Relaxed surfaces of BaSnO3 (P63/mmc)

Miller indices refer to the conventional cell with roughly a = 5.9 Å, c = 28.9 Å. A slab's termination, or an adsorbate's site, needn't be the most stable one. Unless it was free, the lattice is the bulk crystal's, which may come from another functional.

A (10-10) slab (24 Ba, 72 O and 24 Sn atoms), relaxed in r2SCAN with the first 48 atoms held:
120
Lattice="5.8678 0 0 0 28.9427 0 0 0 27.7112" pbc="T T F"
O 1.49 4.757 12.148
O 4.378 4.757 12.148
O 1.49 9.714 12.148
O 4.378 9.714 12.148
O 1.467 16.85 12.162
O 4.401 16.85 12.162
O 1.467 26.564 12.162
O 4.401 26.564 12.162
Ba 0 2.335 13.009
O 2.934 2.379 13.009
Sn 0 5.832 13.009
Sn 0 8.639 13.009
Ba 0 12.137 13.009
O 2.934 12.093 13.009
Sn 0 15.68 13.009
O 2.934 19.228 12.982
Ba 0 19.452 13.009
Ba 0 23.962 13.009
O 2.934 24.186 12.982
Sn 0 27.734 13.009
O 1.358 7.236 13.793
O 4.51 7.236 13.793
O 1.467 0 13.856
O 4.401 0 13.856
O 1.467 14.471 13.856
O 4.401 14.471 13.856
O 1.576 21.707 13.918
O 4.292 21.707 13.918
Sn 2.934 1.208 14.703
O 0 4.757 14.73
Ba 2.934 4.981 14.703
Ba 2.934 9.491 14.703
O 0 9.714 14.73
Sn 2.934 13.263 14.703
O 0 16.85 14.702
Ba 2.934 16.806 14.703
Sn 2.934 20.303 14.703
Sn 2.934 23.111 14.703
O 0 26.564 14.702
Ba 2.934 26.608 14.703
O 1.467 2.379 15.549
O 4.401 2.379 15.549
O 1.467 12.093 15.549
O 4.401 12.093 15.549
O 1.444 19.228 15.563
O 4.424 19.228 15.563
O 1.444 24.186 15.563
O 4.424 24.186 15.563
O 5.858 18.984 8.043
O 0.009 24.43 8.043
Ba 2.937 19.469 8.109
Ba 2.931 23.945 8.109
O 0 0.155 8.367
O 0 14.317 8.367
O 1.426 21.705 8.781
O 4.442 21.709 8.781
Ba 0 16.816 9.438
Ba 0 26.598 9.438
Sn -0.001 20.302 9.522
Sn 0.001 23.112 9.522
O 2.935 16.866 9.64
O 2.933 26.548 9.64
Sn 0 1.394 9.774
Sn 0 13.078 9.774
O 1.557 2.395 10.44
O 4.31 2.395 10.44
O 1.558 12.077 10.44
O 4.311 12.077 10.44
O 1.504 19.298 10.524
O 4.361 19.302 10.526
O 1.507 24.112 10.526
O 4.364 24.116 10.524
O 0 21.707 11.098
Ba 2.934 14.641 11.238
Ba 2.934 28.774 11.238
O 5.866 0.066 11.332
O 0.002 14.405 11.332
Sn 2.934 18.039 11.266
Ba 2.934 21.707 11.283
Sn 2.934 25.375 11.266
Sn 2.934 3.51 11.418
Sn 2.934 10.961 11.418
O 0 7.236 11.492
Ba 2.934 7.236 11.544
Ba 0 21.707 16.168
O 2.934 21.707 16.219
Sn 0 17.981 16.293
Sn 0 25.433 16.293
Sn 0 3.568 16.445
Ba 0 7.236 16.428
Sn 0 10.903 16.445
O 2.935 14.538 16.379
O 2.932 28.876 16.379
Ba 0 0.169 16.473
Ba 0 14.302 16.473
O 2.934 7.236 16.613
O 1.43 4.827 17.188
O 4.441 4.831 17.185
O 1.427 9.641 17.185
O 4.438 9.645 17.188
O 1.377 16.866 17.271
O 4.491 16.866 17.272
O 1.376 26.548 17.272
O 4.491 26.548 17.271
Sn 2.934 15.865 17.938
Sn 2.934 27.549 17.938
O 5.867 2.394 18.071
O 0.001 12.077 18.071
Sn 2.935 5.831 18.19
Sn 2.933 8.64 18.19
Ba 2.934 2.345 18.273
Ba 2.934 12.127 18.273
O 1.508 7.234 18.93
O 4.36 7.238 18.93
O 2.934 14.626 19.344
O 2.934 28.788 19.344
Ba 5.865 4.998 19.602
Ba 0.003 9.473 19.602
O 2.943 4.513 19.668
O 2.924 9.959 19.668

A (10-11) slab (36 Ba, 108 O and 36 Sn atoms), relaxed in r2SCAN with the first 129 atoms held:
180
Lattice="5.8678 0 0 2.9339 29.3854 0 0 0 35.0516" pbc="T T F"
O 1.467 12.935 12.098
O 4.401 12.935 12.098
Ba 5.868 17.987 12.125
Ba 2.934 27.628 12.098
O 5.868 27.628 12.098
O 4.401 25.139 12.521
O 7.334 25.139 12.521
Sn 5.868 1.733 12.711
Sn 2.934 11.598 12.723
Ba 5.868 22.429 12.905
O 2.934 22.654 12.917
Ba 5.868 5.369 13.349
Ba 2.934 15.088 13.336
O 5.868 15.131 13.343
O 1.467 10.3 13.355
O 4.401 10.3 13.355
O 4.292 20.051 13.411
O 7.444 20.051 13.411
O 2.934 5.347 13.473
Sn 5.868 26.145 13.558
O 1.444 2.784 13.742
O 4.424 2.784 13.742
Sn 2.934 18.533 13.941
Sn 5.868 9.005 13.988
Ba 2.934 0.249 14.17
O 5.868 0.292 14.178
Sn 2.934 21.298 14.426
O 1.444 7.666 14.599
O 4.424 7.666 14.599
O 2.934 12.496 14.601
Ba 5.868 12.496 14.601
O 4.424 17.325 14.602
O 7.311 17.325 14.602
O 4.401 27.188 14.601
O 7.335 27.188 14.601
Sn 2.934 3.694 14.775
Ba 2.934 24.742 15.031
O 5.868 24.699 15.023
Sn 5.868 15.986 15.213
Sn 2.934 6.459 15.26
O 4.424 22.208 15.46
O 7.311 22.208 15.46
Sn 2.934 28.232 15.644
O 2.934 19.644 15.728
O 1.576 4.941 15.79
O 4.292 4.941 15.79
O 1.467 14.692 15.846
O 4.401 14.692 15.846
Ba 2.934 9.903 15.865
O 5.868 9.86 15.858
Ba 5.868 19.622 15.852
O 2.934 2.337 16.284
Ba 5.868 2.562 16.296
Sn 2.934 13.393 16.478
Sn 5.868 23.259 16.49
O 4.401 29.238 16.68
O 7.335 29.238 16.68
Ba 5.868 7.004 17.076
O 2.934 7.22 17.141
O 1.467 12.056 17.103
O 4.401 12.056 17.103
O 5.868 16.893 17.065
Ba 2.934 17.109 17.13
O 2.934 26.749 17.103
Ba 5.868 26.749 17.103
O 4.401 24.26 17.526
O 7.335 24.26 17.526
Sn 2.934 0.854 17.716
Sn 5.868 10.72 17.728
Ba 2.934 21.55 17.91
O 5.868 21.776 17.922
Ba 5.868 14.21 18.341
O 2.934 14.253 18.348
Ba 2.934 4.49 18.355
O 1.467 9.421 18.36
O 4.401 9.421 18.36
O 4.51 19.172 18.416
O 7.226 19.172 18.416
O 5.868 4.469 18.478
Sn 2.934 25.266 18.563
O 1.49 1.905 18.747
O 4.378 1.905 18.747
Sn 5.868 17.654 18.946
Sn 2.934 8.127 18.993
Ba 2.934 28.756 19.175
O 5.868 28.799 19.183
Sn 5.868 20.419 19.431
O 1.49 6.788 19.604
O 4.378 6.788 19.604
Ba 2.934 11.617 19.606
O 5.868 11.617 19.606
O 4.378 16.446 19.608
O 7.358 16.446 19.608
O 4.401 26.31 19.606
O 7.335 26.31 19.606
Sn 5.868 2.815 19.78
O 2.934 23.821 20.028
Ba 5.868 23.864 20.036
Sn 2.934 15.107 20.219
Sn 5.868 5.58 20.266
O 4.378 21.329 20.465
O 7.358 21.329 20.465
Sn 5.868 27.353 20.649
O 5.868 18.765 20.733
O 1.358 4.062 20.795
O 4.51 4.062 20.795
O 2.934 8.981 20.863
Ba 5.868 9.024 20.87
O 1.467 13.813 20.852
O 4.401 13.813 20.852
Ba 2.934 18.744 20.857
O 5.868 1.458 21.289
Ba 2.934 1.683 21.301
Sn 5.868 12.514 21.483
Sn 2.934 22.38 21.496
O 4.401 28.359 21.685
O 7.334 28.359 21.685
Ba 2.934 6.125 22.081
O 5.868 6.341 22.146
O 1.467 11.178 22.108
O 4.401 11.178 22.108
O 2.934 16.014 22.07
Ba 5.868 16.23 22.136
Ba 2.934 25.87 22.108
O 5.868 25.87 22.108
O 4.401 23.381 22.531
O 7.334 23.381 22.531
Sn 2.934 9.841 22.734
Sn 2.934 29.361 22.721
Ba 2.934 23.02 8.036
O 5.868 23.651 8.098
O 4.508 20.808 8.45
O 7.228 20.808 8.45
Sn 5.868 19.331 9.022
Sn 5.868 22.114 9.352
O 4.376 18.101 9.624
O 7.359 18.101 9.624
Ba 5.868 25.416 10.002
O 2.934 25.535 10.029
Sn 2.934 16.822 10.288
O 4.371 22.976 10.485
O 7.365 22.976 10.485
Sn 5.868 29.264 10.671
Ba 2.934 20.427 10.79
O 5.868 20.426 10.755
O 4.397 15.542 10.903
O 7.339 15.542 10.903
Sn 5.868 14.276 11.522
Sn 2.934 24.122 11.453
O 1.404 0.75 11.678
O 4.464 0.75 11.678
O 2.934 17.742 12.088
Ba 2.934 13.279 23.238
O 1.456 8.547 23.319
O 4.412 8.547 23.319
O 5.868 13.463 23.297
Ba 5.868 3.615 23.357
Sn 5.868 24.345 23.402
O 2.934 3.605 23.577
O 1.432 1.105 23.712
O 4.436 1.105 23.712
Sn 5.868 7.248 24.009
O 2.934 27.957 24.151
Ba 5.868 27.932 24.331
Ba 5.868 10.656 24.486
O 1.443 5.9 24.577
O 4.425 5.9 24.577
O 2.934 10.775 24.552
Sn 2.934 1.939 24.867
O 5.072 25.241 25.012
O 6.664 25.241 25.012
Sn 2.934 4.696 25.382
Ba 2.934 8.084 25.757
O 5.868 8.157 25.82
O 1.508 3.197 25.851
O 4.36 3.197 25.851
O 2.934 0.389 26.106
Ba 5.868 0.842 26.077
Ba 5.868 5.296 26.872
O 2.934 5.783 27.044

A (10-12) slab (36 Ba, 108 O and 36 Sn atoms), relaxed in r2SCAN with the first 103 atoms held:
180
Lattice="5.8678 0 0 0 30.6753 0 0 0 33.0039" pbc="T T F"
O 2.934 15.906 12.223
O 1.467 8.323 12.281
O 4.401 8.323 12.281
Ba 0 16.108 12.323
Sn 2.934 1.574 12.605
Sn 0 6.943 12.695
Sn 2.934 22.281 12.695
Sn 0 27.326 12.671
Ba 2.934 13.051 13.044
O 1.444 5.522 13.079
O 4.424 5.522 13.079
O 0 13.092 13.058
Sn 2.934 4.223 13.535
O 1.576 2.639 13.809
O 4.292 2.639 13.809
Ba 0 20.364 13.817
Ba 0 0.21 13.921
Ba 0 10.287 13.869
O 2.934 10.287 13.869
O 1.576 17.935 13.928
O 4.292 17.935 13.928
O 2.934 20.584 13.865
O 1.467 23.099 13.88
O 4.401 23.099 13.88
O 0 25.624 13.869
Ba 2.934 25.624 13.869
O 1.467 28.149 13.858
O 4.401 28.149 13.858
O 2.934 30.665 13.872
Sn 2.934 16.351 14.203
O 0 7.481 14.679
Ba 2.934 7.522 14.693
O 1.444 15.051 14.658
O 4.424 15.051 14.658
Sn 0 13.63 15.043
Sn 2.934 28.968 15.043
Sn 2.934 18.999 15.133
Sn 0 23.923 15.067
Ba 0 4.465 15.415
O 2.934 4.667 15.515
O 1.467 12.25 15.456
O 4.401 12.25 15.456
Sn 2.934 10.866 15.867
O 2.934 17.155 16.148
Ba 0 27.266 16.241
O 1.49 29.836 16.231
O 4.378 29.836 16.231
Ba 2.934 1.776 16.266
O 1.467 9.445 16.266
O 4.401 9.445 16.266
Ba 0 17.114 16.266
O 1.444 19.728 16.301
O 4.424 19.728 16.301
O 0 22.258 16.277
Ba 2.934 22.299 16.292
O 1.467 24.782 16.266
O 4.401 24.782 16.266
O 2.934 27.307 16.255
O 0 1.734 16.385
Sn 0 8.024 16.665
O 0 14.223 17.018
O 1.467 6.639 17.076
O 4.401 6.639 17.076
Ba 2.934 14.425 17.117
Sn 0 30.566 17.399
Sn 2.934 5.259 17.489
Sn 0 20.597 17.489
Sn 2.934 25.642 17.466
Ba 0 11.367 17.839
O 1.49 3.839 17.874
O 4.378 3.839 17.874
O 2.934 11.408 17.853
Sn 0 2.539 18.329
O 1.358 0.955 18.604
O 4.51 0.955 18.604
Ba 2.934 18.68 18.611
O 0 8.603 18.663
Ba 2.934 8.603 18.663
O 1.358 16.251 18.723
O 4.51 16.251 18.723
O 0 18.9 18.66
O 1.467 21.416 18.675
O 4.401 21.416 18.675
Ba 0 23.941 18.663
O 2.934 23.941 18.663
O 1.467 26.465 18.652
O 4.401 26.465 18.652
O 0 28.981 18.667
Ba 2.934 29.201 18.715
Sn 0 14.667 18.998
Ba 0 5.839 19.488
O 2.934 5.797 19.474
O 1.49 13.367 19.453
O 4.378 13.367 19.453
Sn 2.934 11.946 19.838
Sn 0 27.284 19.838
Sn 0 17.315 19.928
Sn 2.934 22.239 19.861
Ba 2.934 2.781 20.21
O 0 2.983 20.309
O 1.467 10.566 20.251
O 4.401 10.566 20.251
Sn 0 9.182 20.662
Sn 0 23.88 7.918
O 0.794 29.954 8.704
O 5.073 29.954 8.704
Ba 0 27.295 9.026
Ba 2.934 21.875 9.129
O 0 22.208 9.081
O 1.426 24.717 9.098
O 4.442 24.717 9.098
O 1.358 19.493 9.194
O 4.509 19.493 9.194
O 2.934 27.342 9.263
Sn 0 17.937 9.481
O 1.49 16.63 9.869
O 4.378 16.63 9.869
Sn 2.934 25.585 10.18
Sn 2.934 15.253 10.317
Sn 0 20.6 10.305
Sn 0 30.633 10.429
O 1.475 13.883 10.712
O 4.393 13.883 10.712
Sn 0 12.539 11.134
O 1.396 0.908 11.426
O 4.472 0.908 11.426
Ba 2.934 18.721 11.397
O 0 18.751 11.394
O 2.934 23.927 11.446
Ba 2.934 28.77 11.359
O 0 28.945 11.411
O 1.461 11.116 11.524
O 4.406 11.116 11.524
O 1.505 21.393 11.459
O 4.363 21.393 11.459
Ba 0 23.971 11.488
O 1.444 26.466 11.487
O 4.424 26.466 11.487
O 2.934 3.388 11.64
Ba 0 3.44 11.673
Sn 2.934 9.743 11.921
O 0 15.37 20.949
O 1.465 7.762 21.024
O 4.403 7.762 21.024
Ba 2.934 15.726 21.021
O 1.481 18.073 21.016
O 4.387 18.073 21.016
O 2.934 20.646 21.047
O 1.452 23.217 20.978
O 4.416 23.217 20.978
Ba 2.934 25.654 21.031
O 1.423 28.21 20.995
O 4.445 28.21 20.995
Ba 0 0.105 21.053
Ba 0 20.378 21.087
O 0 25.743 21.246
O 2.934 0.017 21.265
Sn 2.934 6.362 21.473
Ba 0 12.518 21.71
O 2.934 12.427 21.827
O 1.458 4.976 21.853
O 4.41 4.976 21.853
Sn 0 23.895 22.2
Sn 0 3.58 22.29
Sn 2.934 28.858 22.272
Ba 2.934 9.722 22.516
O 1.446 2.14 22.609
O 4.422 2.14 22.609
O 0 9.728 22.621
Sn 2.934 0.832 23.222
O 2.934 27.137 23.24
Ba 0 6.925 23.303
O 2.934 6.966 23.418
Ba 0 27.684 23.387
O 1.512 29.952 23.451
O 4.356 29.952 23.451
Ba 2.934 4.139 24.146
O 0 4.091 24.251
Ba 0 1.268 24.809
O 2.934 1.647 25.037

A (10-13) slab (36 Ba, 108 O and 36 Sn atoms), relaxed in r2SCAN with the first 65 atoms held:
180
Lattice="5.8678 0 0 2.9339 32.7123 0 0 0 29.2572" pbc="T T F"
Ba 5.868 29.252 12.344
O 2.934 7.541 12.396
Ba 5.868 7.58 12.416
O 2.934 29.291 12.365
Sn 5.868 22.472 12.602
Ba 2.934 4.45 12.682
O 4.378 31.796 12.712
O 7.358 31.796 12.712
O 5.868 4.635 12.81
Ba 5.868 1.665 13.13
O 2.934 1.607 13.241
Sn 5.868 16.385 13.225
O 4.51 17.992 13.185
O 7.226 17.992 13.185
Sn 2.934 27.466 13.318
Ba 2.934 20.411 13.431
O 1.49 15.033 13.485
O 4.378 15.033 13.485
O 5.868 20.622 13.512
Sn 2.934 13.571 13.657
O 1.467 12.145 13.864
O 4.401 12.145 13.864
O 4.401 23.108 13.895
O 7.335 23.108 13.895
Sn 5.868 32.346 13.974
Sn 5.868 10.715 14.067
O 1.467 9.251 14.254
O 4.401 9.251 14.254
O 2.934 25.607 14.254
Ba 5.868 25.607 14.254
Sn 2.934 7.788 14.44
Sn 5.868 18.869 14.533
O 1.467 6.358 14.644
O 4.401 6.358 14.644
O 4.401 28.107 14.613
O 7.335 28.107 14.613
Sn 5.868 4.932 14.85
O 1.444 3.47 15.022
O 4.424 3.47 15.022
O 5.868 30.593 14.996
Ba 2.934 30.804 15.076
Sn 2.934 23.749 15.189
O 1.576 0.511 15.322
O 4.292 0.511 15.322
Sn 2.934 2.118 15.282
O 5.868 16.896 15.266
Ba 2.934 16.837 15.378
O 2.934 13.867 15.697
Ba 5.868 14.053 15.825
O 4.378 19.419 15.795
O 7.358 19.419 15.795
Sn 5.868 28.743 15.905
Ba 2.934 10.922 16.091
O 5.868 10.961 16.111
O 2.934 21.924 16.142
Ba 5.868 21.963 16.163
O 2.934 8.067 16.502
Ba 5.868 8.067 16.502
O 4.401 24.423 16.502
O 7.335 24.423 16.502
Ba 2.934 26.884 16.84
Ba 2.934 5.212 16.912
O 5.868 5.173 16.892
O 5.868 26.922 16.861
Sn 2.934 20.104 17.098
O 5.868 9.616 7.945
Ba 2.934 9.768 8.042
Sn 2.934 24.796 8.127
O 1.652 1.567 8.346
O 4.216 1.567 8.346
O 2.934 7.113 8.318
Ba 5.868 7.017 8.424
Ba 2.934 3.889 8.596
O 5.868 4.113 8.727
O 4.292 20.255 8.729
O 7.444 20.255 8.729
Sn 2.934 18.668 8.798
Sn 5.868 29.84 8.9
O 4.427 17.332 8.981
O 7.309 17.332 8.981
Ba 5.868 22.543 8.977
O 2.934 22.959 9.022
Sn 5.868 15.91 9.238
Sn 5.868 1.992 9.349
O 1.451 14.508 9.425
O 4.417 14.508 9.425
O 4.362 25.44 9.43
O 7.373 25.44 9.43
O 1.574 11.615 9.644
O 4.294 11.615 9.644
Sn 2.934 13.147 9.655
O 5.868 27.973 9.776
Sn 5.868 10.228 9.855
Ba 2.934 27.949 9.914
Sn 2.934 21.182 9.994
O 1.472 8.768 10.207
O 4.396 8.768 10.207
O 4.396 30.394 10.167
O 7.339 30.394 10.167
Sn 2.934 7.284 10.342
Ba 2.934 0.578 10.524
O 5.868 0.353 10.633
O 1.461 5.881 10.574
O 4.406 5.881 10.574
Sn 5.868 26.09 10.627
O 1.355 2.924 10.812
O 4.512 2.924 10.812
Sn 5.868 4.488 10.769
Ba 5.868 19.147 10.82
O 2.934 19.2 10.802
O 5.868 16.252 11.214
O 4.44 21.791 11.247
O 7.296 21.791 11.247
Ba 2.934 16.412 11.354
Sn 2.934 31.189 11.364
O 2.934 13.331 11.641
Ba 5.868 13.263 11.586
O 5.868 24.287 11.643
Ba 2.934 24.296 11.657
O 5.868 10.531 11.947
Ba 2.934 10.406 12.003
O 4.393 26.799 11.979
O 7.342 26.799 11.979
Ba 5.868 2.137 17.127
O 2.934 2.253 17.288
O 4.433 29.37 17.299
O 7.302 29.37 17.299
Sn 2.934 14.024 17.732
O 1.573 15.604 17.732
O 4.295 15.604 17.732
O 2.934 31.977 17.689
Ba 5.868 32.07 17.658
Sn 5.868 25.08 17.797
O 1.479 12.638 17.933
O 4.389 12.638 17.933
O 2.934 18.278 18.039
Ba 5.868 18.119 18.092
Sn 5.868 11.25 18.178
O 1.468 9.781 18.347
O 4.399 9.781 18.347
O 4.394 20.786 18.351
O 7.342 20.786 18.351
Sn 2.934 8.346 18.545
Sn 2.934 30.018 18.519
O 1.478 6.868 18.691
O 4.39 6.868 18.691
Ba 2.934 23.08 18.84
O 5.868 23.313 18.757
Sn 5.868 5.409 19.018
Sn 2.934 16.486 19.121
O 1.573 4.04 19.232
O 4.295 4.04 19.232
O 4.487 25.808 19.193
O 7.249 25.808 19.193
Sn 2.934 2.553 19.258
O 1.484 1.147 19.497
O 4.384 1.147 19.497
Ba 5.868 28.701 19.553
Sn 5.868 21.34 19.702
O 2.934 28.283 19.673
Sn 2.934 32.533 19.683
O 2.934 14.396 19.791
O 4.292 30.941 19.774
O 7.444 30.941 19.774
Ba 5.868 14.755 19.911
Ba 2.934 11.506 20.076
O 5.868 11.465 20.198
Sn 2.934 26.395 20.25
O 4.421 17.081 20.291
O 7.315 17.081 20.291
Ba 5.868 8.633 20.451
O 2.934 8.572 20.573
O 5.868 19.537 20.576
Ba 2.934 19.554 20.734
Ba 2.934 5.91 20.853
O 5.868 6.001 20.937
O 4.428 22.114 20.904
O 7.307 22.114 20.904
Ba 5.868 24.155 21.433
O 2.934 25.48 21.902
